Relaxed structures from a DFT study of interstitial F at the 30° Shockley partial in Ge (Fd-3m)

They can include metastable forms and reference structures, such as a clean host or a free molecule. Learned potentials proposed many of the starting structures, and made any amorphous part.

The defect in the dipole's cell (FGe576, charge -1), relaxed in r2SCAN:
577
Lattice="21.4749 -19.7064 0.976 20.3655 19.7064 -0.8394 0 0 16.0607" pbc="T T T"
Ge 12.514 9.423 -0.337
Ge 28.771 10.253 -0.28
Ge 17.225 6.145 -0.163
Ge 26.496 6.96 -0.191
Ge 26.472 9.41 -0.199
Ge 14.853 10.24 -0.215
Ge 14.871 12.709 -0.182
Ge 21.945 2.859 -0.054
Ge 17.281 3.687 -0.095
Ge 24.249 3.683 -0.082
Ge 24.19 6.137 -0.137
Ge 19.547 6.96 -0.135
Ge 19.524 9.418 -0.149
Ge 21.844 10.234 -0.146
Ge 21.85 12.693 -0.114
Ge 17.212 13.523 -0.124
Ge 24.166 13.512 -0.142
Ge 24.203 15.97 -0.075
Ge 17.271 15.987 -0.038
Ge 19.614 16.808 -0.021
Ge 19.748 -0.417 0.085
Ge 15.201 0.404 0.072
Ge 22.047 0.403 0.062
Ge 12.936 -0.43 0.153
Ge 12.97 -2.901 0.286
Ge 26.894 -2.87 0.254
Ge 29.317 -6.966 0.424
Ge 10.747 -6.303 0.46
Ge 31.647 -6.121 0.543
Ge 10.741 -3.896 0.459
Ge 31.617 -3.641 0.465
Ge 8.409 -7.023 0.585
Ge 6.14 -2.896 0.703
Ge 33.907 -2.704 0.706
Ge 6.203 -0.411 0.879
Ge 3.946 0.426 0.978
Ge 41.292 -0.426 1.115
Ge 39.008 0.415 1.178
Ge 4.232 2.885 1.204
Ge 6.601 3.686 1.283
Ge 34.29 -0.354 1.386
Ge 6.648 6.153 1.369
Ge 34.568 3.766 1.5
Ge 34.585 6.204 1.542
Ge 8.997 6.939 1.58
Ge 11.349 10.267 1.645
Ge 32.258 3.005 1.722
Ge 13.713 6.137 1.747
Ge 29.959 7.01 1.672
Ge 29.943 9.449 1.695
Ge 9.6 -0.654 1.794
Ge 11.436 2.81 1.753
Ge 13.756 3.671 1.832
Ge 27.669 6.151 1.804
Ge 16.042 6.96 1.828
Ge 16.027 9.424 1.807
Ge 25.314 10.226 1.819
Ge 25.312 12.676 1.845
Ge 18.46 2.862 1.937
Ge 25.423 2.862 1.925
Ge 20.773 3.68 1.941
Ge 27.717 3.696 1.858
Ge 20.714 6.137 1.882
Ge 23.027 6.954 1.871
Ge 23.002 9.409 1.858
Ge 18.356 10.24 1.855
Ge 18.369 12.703 1.885
Ge 20.697 13.518 1.903
Ge 30.113 -0.401 2.011
Ge 25.56 0.405 2.013
Ge 20.75 15.978 1.978
Ge 23.073 16.805 1.958
Ge 16.288 -0.42 2.134
Ge 23.258 -0.418 2.058
Ge 11.749 0.383 2.133
Ge 18.588 0.407 2.09
Ge 18.763 -16.817 2.196
Ge 21.085 -15.987 2.174
Ge 21.138 -13.528 2.249
Ge 21.069 -3.69 2.208
Ge 16.422 -2.876 2.225
Ge 23.382 -2.873 2.211
Ge 16.526 -12.686 2.308
Ge 23.464 -12.71 2.264
Ge 16.525 -10.237 2.333
Ge 23.48 -10.247 2.296
Ge 18.837 -9.419 2.293
Ge 25.809 -9.434 2.344
Ge 18.813 -6.964 2.279
Ge 25.798 -6.969 2.323
Ge 14.172 -6.165 2.347
Ge 21.126 -6.146 2.268
Ge 14.129 -3.711 2.292
Ge 28.079 -3.679 2.318
Ge 28.126 -6.147 2.403
Ge 9.581 -3.011 2.433
Ge 30.4 -2.833 2.403
Ge 32.255 0.65 2.36
Ge 30.493 -10.281 2.51
Ge 11.896 -9.46 2.457
Ge 11.881 -7.022 2.48
Ge 32.853 -6.957 2.576
Ge 7.254 -6.218 2.612
Ge 7.276 -3.779 2.655
Ge 35.181 -3.652 2.742
Ge 35.191 -6.129 2.782
Ge 7.579 0.374 2.803
Ge 37.569 -2.902 2.946
Ge 2.831 -0.428 2.979
Ge 0.547 0.414 3.041
Ge 37.897 -0.444 3.181
Ge 35.653 0.419 3.299
Ge 7.801 2.822 3.272
Ge 35.705 2.897 3.462
Ge 10.177 6.08 3.625
Ge 33.43 7.013 3.569
Ge 10.173 3.583 3.686
Ge 31.101 3.89 3.695
Ge 31.092 6.295 3.695
Ge 12.513 6.937 3.728
Ge 12.517 9.421 3.681
Ge 28.788 10.236 3.734
Ge 26.507 6.965 3.821
Ge 26.478 9.416 3.815
Ge 14.852 10.245 3.802
Ge 14.866 12.718 3.821
Ge 14.951 2.854 3.884
Ge 28.875 2.885 3.864
Ge 17.274 3.679 3.923
Ge 24.257 3.681 3.93
Ge 17.219 6.139 3.853
Ge 24.201 6.137 3.876
Ge 19.542 6.957 3.881
Ge 19.523 9.416 3.864
Ge 21.844 10.235 3.869
Ge 21.857 12.694 3.897
Ge 17.207 13.523 3.897
Ge 24.177 13.513 3.87
Ge 24.225 15.973 3.934
Ge 28.917 0.412 3.988
Ge 21.953 2.861 3.959
Ge 17.258 15.987 3.97
Ge 19.6 16.807 4.001
Ge 19.797 -0.414 4.087
Ge 26.648 -0.415 4.075
Ge 15.075 0.401 4.121
Ge 22.097 0.406 4.063
Ge 22.219 -16.819 4.173
Ge 17.639 -15.973 4.23
Ge 24.559 -15.988 4.196
Ge 17.595 -3.695 4.232
Ge 24.558 -3.695 4.246
Ge 19.897 -2.87 4.204
Ge 12.768 -0.456 4.232
Ge 17.674 -13.518 4.296
Ge 24.62 -13.527 4.275
Ge 19.988 -12.699 4.267
Ge 26.959 -12.715 4.342
Ge 19.995 -10.242 4.297
Ge 22.314 -9.425 4.3
Ge 15.345 -6.972 4.342
Ge 22.293 -6.967 4.286
Ge 24.614 -6.154 4.313
Ge 17.651 -6.149 4.288
Ge 12.971 -2.903 4.308
Ge 26.871 -2.865 4.284
Ge 13.068 -10.263 4.433
Ge 26.987 -10.245 4.366
Ge 15.367 -9.421 4.351
Ge 29.337 -6.947 4.438
Ge 29.326 -9.431 4.488
Ge 10.699 -6.173 4.485
Ge 31.676 -6.092 4.535
Ge 10.683 -3.71 4.491
Ge 31.699 -3.596 4.472
Ge 8.406 -7.023 4.601
Ge 6.184 -2.926 4.708
Ge 34.103 -2.86 4.827
Ge 6.401 -0.459 4.825
Ge 4.1 0.406 4.942
Ge 32.318 0.642 4.921
Ge 41.231 -0.427 5.176
Ge 38.946 0.412 5.248
Ge 4.256 2.876 5.207
Ge 34.452 -0.427 5.261
Ge 6.617 3.679 5.277
Ge 6.658 6.149 5.373
Ge 34.587 3.785 5.485
Ge 32.294 2.992 5.602
Ge 34.591 6.218 5.554
Ge 9.004 6.94 5.59
Ge 29.953 7.019 5.741
Ge 29.941 9.455 5.74
Ge 11.348 10.275 5.656
Ge 11.405 2.792 5.784
Ge 13.703 6.123 5.768
Ge 27.662 6.154 5.827
Ge 16.035 6.95 5.845
Ge 16.027 9.416 5.818
Ge 25.312 10.223 5.834
Ge 30.272 -0.365 5.923
Ge 18.465 2.863 5.949
Ge 25.416 2.865 5.949
Ge 13.739 3.652 5.853
Ge 27.709 3.7 5.868
Ge 20.716 6.138 5.894
Ge 23.029 6.953 5.882
Ge 23.001 9.408 5.872
Ge 18.357 10.233 5.869
Ge 18.375 12.696 5.895
Ge 25.306 12.672 5.866
Ge 20.703 13.516 5.914
Ge 20.776 3.681 5.954
Ge 20.759 15.976 5.984
Ge 23.086 16.807 5.963
Ge 16.326 -0.421 6.098
Ge 23.229 -0.418 6.107
Ge 18.616 0.409 6.072
Ge 25.52 0.409 6.079
Ge 18.755 -16.819 6.22
Ge 21.079 -15.985 6.197
Ge 21.065 -3.691 6.227
Ge 16.426 -2.877 6.231
Ge 23.375 -2.873 6.231
Ge 21.134 -13.526 6.268
Ge 16.532 -12.681 6.317
Ge 23.46 -12.702 6.283
Ge 16.527 -10.233 6.348
Ge 23.482 -10.24 6.312
Ge 18.838 -9.417 6.31
Ge 18.811 -6.963 6.3
Ge 25.808 -6.958 6.336
Ge 21.123 -6.147 6.286
Ge 14.134 -3.714 6.312
Ge 28.107 -3.659 6.325
Ge 11.575 0.356 6.257
Ge 11.896 -9.463 6.445
Ge 25.813 -9.425 6.361
Ge 11.885 -7.027 6.443
Ge 14.178 -6.167 6.355
Ge 28.141 -6.132 6.413
Ge 30.444 -2.803 6.395
Ge 30.496 -10.279 6.524
Ge 32.838 -6.944 6.591
Ge 7.246 -6.224 6.633
Ge 9.548 -3 6.583
Ge 7.254 -3.787 6.704
Ge 35.184 -6.151 6.803
Ge 35.217 -3.678 6.881
Ge 2.902 -0.425 6.936
Ge 7.393 0.412 6.927
Ge 37.583 -2.886 6.97
Ge 0.617 0.415 7.01
Ge 37.741 -0.415 7.24
Ge 9.53 -0.648 7.259
Ge 7.765 2.846 7.305
Ge 35.435 0.444 7.363
Ge 35.654 2.912 7.477
Ge 10.168 6.085 7.644
Ge 33.432 7.015 7.584
Ge 10.155 3.591 7.708
Ge 31.159 3.701 7.692
Ge 31.139 6.164 7.699
Ge 12.507 6.94 7.742
Ge 12.515 9.424 7.693
Ge 26.495 6.96 7.84
Ge 26.472 9.41 7.832
Ge 14.855 10.238 7.812
Ge 28.77 10.254 7.751
Ge 14.877 12.708 7.836
Ge 14.967 2.853 7.896
Ge 28.872 2.889 7.873
Ge 17.282 3.686 7.936
Ge 24.248 3.684 7.948
Ge 17.226 6.144 7.868
Ge 24.189 6.138 7.893
Ge 19.548 6.959 7.896
Ge 19.525 9.418 7.881
Ge 21.845 10.234 7.885
Ge 21.85 12.693 7.916
Ge 17.218 13.519 7.904
Ge 24.167 13.512 7.888
Ge 29.08 0.441 7.951
Ge 21.944 2.86 7.976
Ge 17.277 15.981 7.984
Ge 24.205 15.97 7.955
Ge 19.619 16.807 8.007
Ge 19.747 -0.417 8.115
Ge 26.77 -0.411 8.058
Ge 15.201 0.404 8.103
Ge 22.046 0.404 8.091
Ge 22.236 -16.818 8.181
Ge 17.614 -15.985 8.248
Ge 24.574 -15.99 8.2
Ge 17.585 -3.693 8.249
Ge 19.886 -2.871 8.22
Ge 12.936 -0.43 8.184
Ge 17.661 -13.526 8.313
Ge 24.627 -13.528 8.283
Ge 19.979 -12.704 8.284
Ge 19.994 -10.245 8.313
Ge 22.314 -9.425 8.316
Ge 22.299 -6.965 8.299
Ge 17.639 -6.149 8.305
Ge 24.622 -6.148 8.327
Ge 24.57 -3.688 8.256
Ge 12.97 -2.901 8.317
Ge 26.893 -2.865 8.294
Ge 26.967 -12.722 8.351
Ge 26.989 -10.249 8.379
Ge 15.36 -9.428 8.367
Ge 15.333 -6.977 8.36
Ge 13.049 -10.245 8.45
Ge 29.326 -9.431 8.502
Ge 29.331 -6.945 8.455
Ge 10.746 -6.302 8.491
Ge 10.741 -3.896 8.49
Ge 31.67 -3.588 8.497
Ge 8.409 -7.022 8.616
Ge 31.666 -6.086 8.558
Ge 6.141 -2.896 8.733
Ge 34.045 -2.829 8.896
Ge 6.204 -0.41 8.909
Ge 3.949 0.427 9.008
Ge 41.294 -0.426 9.141
Ge 39.01 0.415 9.204
Ge 4.234 2.886 9.235
Ge 6.603 3.687 9.313
Ge 34.274 -0.383 9.393
Ge 6.649 6.155 9.399
Ge 34.565 3.767 9.53
Ge 34.584 6.205 9.571
Ge 8.998 6.941 9.61
Ge 32.259 2.998 9.749
Ge 29.958 7.011 9.704
Ge 29.942 9.449 9.727
Ge 11.348 10.273 9.671
Ge 9.601 -0.654 9.825
Ge 11.436 2.81 9.784
Ge 13.713 6.137 9.777
Ge 27.667 6.152 9.835
Ge 16.028 9.425 9.836
Ge 25.314 10.226 9.85
Ge 13.756 3.671 9.862
Ge 27.715 3.697 9.891
Ge 20.714 6.137 9.913
Ge 16.042 6.96 9.858
Ge 23.027 6.954 9.902
Ge 23.002 9.409 9.889
Ge 18.357 10.239 9.885
Ge 18.37 12.702 9.918
Ge 25.312 12.676 9.876
Ge 20.698 13.518 9.934
Ge 25.554 0.407 10.045
Ge 18.461 2.862 9.968
Ge 25.421 2.864 9.955
Ge 20.773 3.68 9.972
Ge 20.75 15.977 10.008
Ge 23.074 16.805 9.988
Ge 23.254 -0.418 10.087
Ge 30.094 -0.391 10.053
Ge 18.589 0.407 10.121
Ge 18.764 -16.818 10.226
Ge 21.086 -15.987 10.203
Ge 21.066 -3.69 10.237
Ge 23.378 -2.873 10.239
Ge 16.289 -0.42 10.164
Ge 11.75 0.383 10.164
Ge 21.138 -13.528 10.279
Ge 16.525 -12.688 10.338
Ge 23.464 -12.709 10.294
Ge 23.481 -10.247 10.326
Ge 18.836 -9.42 10.323
Ge 18.813 -6.965 10.309
Ge 21.125 -6.147 10.298
Ge 14.129 -3.711 10.322
Ge 28.088 -3.677 10.348
Ge 16.421 -2.876 10.255
Ge 16.524 -10.238 10.363
Ge 25.811 -9.432 10.374
Ge 25.8 -6.968 10.353
Ge 14.172 -6.165 10.377
Ge 28.129 -6.145 10.435
Ge 30.41 -2.82 10.436
Ge 32.247 0.644 10.395
Ge 30.494 -10.278 10.541
Ge 11.895 -9.459 10.489
Ge 11.881 -7.021 10.511
Ge 9.582 -3.01 10.464
Ge 32.843 -6.946 10.605
Ge 7.254 -6.217 10.643
Ge 7.276 -3.779 10.687
Ge 35.193 -6.159 10.808
Ge 7.579 0.374 10.834
Ge 35.23 -3.692 10.89
Ge 37.602 -2.895 10.975
Ge 2.831 -0.428 11.008
Ge 0.547 0.414 11.07
Ge 37.888 -0.434 11.203
Ge 35.631 0.389 11.335
Ge 7.802 2.822 11.302
Ge 35.7 2.876 11.48
Ge 33.429 7.011 11.599
Ge 10.173 3.584 11.716
Ge 31.101 3.881 11.725
Ge 10.177 6.08 11.654
Ge 31.092 6.288 11.723
Ge 12.514 9.424 11.71
Ge 12.512 6.939 11.756
Ge 26.478 9.416 11.846
Ge 14.851 10.244 11.831
Ge 28.788 10.236 11.765
Ge 14.951 2.854 11.915
Ge 28.872 2.882 11.895
Ge 17.218 6.14 11.884
Ge 24.201 6.137 11.907
Ge 19.541 6.957 11.912
Ge 26.507 6.965 11.853
Ge 19.523 9.417 11.896
Ge 21.844 10.235 11.9
Ge 14.865 12.717 11.862
Ge 21.856 12.695 11.929
Ge 17.207 13.523 11.93
Ge 24.176 13.513 11.901
Ge 28.909 0.411 12.041
Ge 21.953 2.861 11.99
Ge 17.274 3.679 11.954
Ge 24.257 3.681 11.962
Ge 17.26 15.986 12.013
Ge 24.224 15.973 11.965
Ge 19.601 16.807 12.031
Ge 19.797 -0.414 12.118
Ge 26.642 -0.417 12.104
Ge 22.096 0.406 12.095
Ge 22.219 -16.819 12.203
Ge 24.559 -15.989 12.226
Ge 19.897 -2.87 12.234
Ge 15.075 0.402 12.152
Ge 17.633 -15.981 12.258
Ge 17.671 -13.525 12.325
Ge 24.619 -13.528 12.305
Ge 19.985 -12.703 12.296
Ge 19.993 -10.245 12.327
Ge 22.312 -9.428 12.33
Ge 22.292 -6.969 12.315
Ge 24.613 -6.156 12.343
Ge 17.651 -6.15 12.318
Ge 17.595 -3.696 12.262
Ge 24.555 -3.697 12.27
Ge 12.971 -2.903 12.339
Ge 26.867 -2.867 12.311
Ge 12.768 -0.455 12.263
Ge 26.959 -12.716 12.372
Ge 26.986 -10.246 12.396
Ge 15.366 -9.422 12.381
Ge 15.345 -6.973 12.372
Ge 13.067 -10.265 12.463
Ge 29.325 -9.433 12.519
Ge 29.335 -6.949 12.471
Ge 10.699 -6.173 12.516
Ge 10.683 -3.71 12.522
Ge 31.687 -3.597 12.515
Ge 8.406 -7.022 12.632
Ge 31.672 -6.09 12.571
Ge 6.183 -2.926 12.739
Ge 34.074 -2.85 12.894
Ge 6.399 -0.459 12.855
Ge 4.097 0.406 12.972
Ge 32.312 0.626 12.956
Ge 41.226 -0.426 13.203
Ge 4.254 2.875 13.238
Ge 34.43 -0.435 13.323
Ge 38.94 0.411 13.277
Ge 6.615 3.677 13.307
Ge 6.657 6.147 13.403
Ge 34.589 3.774 13.508
Ge 32.294 2.98 13.629
Ge 34.591 6.21 13.58
Ge 9.002 6.938 13.62
Ge 11.346 10.274 13.687
Ge 11.404 2.792 13.814
Ge 13.702 6.124 13.797
Ge 29.954 7.016 13.77
Ge 29.942 9.452 13.769
Ge 13.738 3.653 13.883
Ge 27.71 3.7 13.899
Ge 20.716 6.138 13.925
Ge 27.663 6.154 13.858
Ge 16.034 6.952 13.874
Ge 23.029 6.953 13.913
Ge 16.024 9.419 13.85
Ge 23 9.408 13.902
Ge 18.356 10.235 13.9
Ge 25.312 10.223 13.865
Ge 18.373 12.697 13.93
Ge 25.306 12.672 13.897
Ge 20.702 13.517 13.945
Ge 30.281 -0.386 13.957
Ge 18.465 2.863 13.98
Ge 25.418 2.864 13.98
Ge 20.776 3.681 13.985
Ge 20.757 15.977 14.016
Ge 23.083 16.807 13.994
Ge 16.326 -0.421 14.129
Ge 23.229 -0.419 14.138
Ge 18.616 0.409 14.103
Ge 25.521 0.407 14.112
Ge 18.752 -16.82 14.249
Ge 21.077 -15.987 14.226
Ge 21.132 -13.527 14.298
Ge 16.53 -12.685 14.347
Ge 23.458 -12.705 14.313
Ge 23.479 -10.244 14.342
Ge 18.837 -9.419 14.34
Ge 18.811 -6.965 14.329
Ge 21.123 -6.148 14.316
Ge 14.135 -3.714 14.343
Ge 21.066 -3.691 14.256
Ge 28.104 -3.666 14.341
Ge 16.427 -2.877 14.262
Ge 23.377 -2.874 14.26
Ge 11.575 0.357 14.287
Ge 16.526 -10.235 14.378
Ge 25.809 -9.43 14.391
Ge 25.804 -6.965 14.366
Ge 14.178 -6.168 14.385
Ge 28.132 -6.137 14.443
Ge 30.433 -2.816 14.444
Ge 11.896 -9.465 14.475
Ge 11.886 -7.028 14.474
Ge 30.494 -10.282 14.555
Ge 32.832 -6.947 14.629
Ge 9.548 -3 14.614
Ge 7.246 -6.224 14.664
Ge 7.253 -3.787 14.735
Ge 35.18 -6.153 14.843
Ge 35.214 -3.686 14.916
Ge 37.576 -2.884 15.008
Ge 2.898 -0.425 14.966
Ge 0.611 0.414 15.041
Ge 7.391 0.412 14.958
F 32.903 -1.472 15.3
Ge 9.529 -0.647 15.288
Ge 37.738 -0.41 15.272
Ge 7.764 2.845 15.336
Ge 35.44 0.457 15.403
Ge 35.664 2.918 15.504
Ge 33.434 7.01 15.613
Ge 10.154 3.59 15.738
Ge 31.162 3.698 15.72
Ge 10.167 6.084 15.674
Ge 31.141 6.16 15.728
Ge 12.506 6.94 15.773
Ge 14.966 2.853 15.926
Ge 28.875 2.885 15.903
Ge 29.09 0.437 15.975
Ge 26.778 -0.415 16.087
Ge 22.232 -16.82 16.211
Ge 24.57 -15.993 16.231
Ge 17.617 -15.978 16.279
Ge 17.664 -13.521 16.343
Ge 24.623 -13.532 16.313
Ge 19.981 -12.702 16.314
Ge 19.995 -10.243 16.343
Ge 22.315 -9.424 16.347
Ge 22.299 -6.965 16.33
Ge 17.64 -6.149 16.335
Ge 17.587 -3.693 16.28
Ge 24.57 -3.688 16.286
Ge 19.889 -2.872 16.251
Ge 26.963 -12.729 16.381
Ge 26.982 -10.259 16.409
Ge 15.361 -9.428 16.397
Ge 15.334 -6.978 16.39
Ge 24.621 -6.149 16.357
Ge 13.051 -10.248 16.48
Ge 29.316 -9.445 16.532
